Relaxed structures: In0.375Ga0.625As/In0.6875Ga0.3125P on In0.25Ga0.75As(001)

Each layer is strained to the substrate's lattice, and an alloy is one quasirandom cell.

A superlattice of the two layers (As24Ga21In27P24), relaxed in r2SCAN:
96
Lattice="8.1459 0 0 0 8.1459 0 0 0 34.8005" pbc="T T T"
Ga 0.007 4.112 0.674
Ga 4.069 4.1 0.717
In 0.007 8.119 0.783
Ga 4.068 8.102 0.756
As 2.031 4.157 2.09
As 6.118 4.16 2.078
As 5.996 8.05 2.231
As 2.153 8.052 2.245
In 6.071 2.08 3.643
Ga 2.073 6.056 3.638
Ga 6.076 6.057 3.632
In 2.077 2.08 3.654
As 0 6.097 4.975
As 4.076 5.991 5.096
As 8.144 2.026 5.164
As 4.078 2.138 5.285
In 0 4.113 6.667
Ga 4.075 4.11 6.675
In 0 8.087 6.672
In 4.076 8.094 6.673
As 2.141 4.093 8.159
As 6.008 4.093 8.161
As 2.037 8.138 8.285
As 6.111 8.138 8.287
Ga 2.072 2.084 9.596
Ga 6.077 2.084 9.597
Ga 2.072 6.074 9.593
Ga 6.077 6.074 9.594
As 0.001 2.17 10.943
As 0.001 5.99 10.898
As 4.075 6.103 11.005
As 4.074 2.049 11.051
Ga 0 4.114 12.442
Ga 4.074 4.108 12.427
In 0 8.127 12.362
Ga 4.075 8.117 12.403
As 2.054 4.166 13.827
As 6.094 4.164 13.83
As 2.125 8.062 13.846
As 6.023 8.063 13.85
In 2.079 2.035 15.332
In 6.067 2.036 15.34
Ga 2.074 6.122 15.316
Ga 6.073 6.122 15.318
As 0.002 6.132 16.653
As 0.004 2.024 16.848
As 4.072 6.189 16.775
As 4.069 1.947 16.971
In 0.006 4.128 18.32
In 4.068 4.119 18.363
In 0.005 8.097 18.38
Ga 4.069 8.1 18.356
P 2.027 4.095 19.827
P 6.121 4.083 19.807
P 2.156 8.114 19.776
P 5.992 8.124 19.758
In 2.076 2.033 21.284
In 6.07 2.033 21.279
In 2.079 6.106 21.332
In 6.071 6.105 21.285
P 8.144 2.024 22.737
P 8.126 6.119 22.731
P 4.075 2.142 22.858
P 4.099 6.004 22.852
Ga 4.091 4.087 24.246
In 8.12 4.084 24.23
In 4.094 8.136 24.222
In 8.117 8.134 24.226
P 2.141 4.169 25.603
P 6.104 0.004 25.746
P 5.998 4.069 25.69
P 2.034 8.048 25.658
In 2.067 2.04 26.999
Ga 6.067 2.033 27.009
Ga 2.072 6.11 26.988
Ga 6.075 6.112 26.999
P 0.001 6.084 28.226
P 8.039 2.057 28.304
P 4.074 6.205 28.341
P 4.168 1.936 28.419
In 8.127 8.127 29.742
In 4.093 4.087 29.758
In 8.121 4.089 29.786
Ga 4.096 8.13 29.773
P 2.132 0.011 31.133
P 2.05 4.056 31.221
P 6.017 8.134 31.18
P 6.091 4.075 31.272
In 2.076 2.018 32.712
In 6.073 2.016 32.727
In 2.075 6.123 32.657
In 6.074 6.124 32.712
P 0.016 6.05 34.121
P 0.006 2.105 34.188
P 4.059 6.117 34.23
P 4.069 2.016 34.298
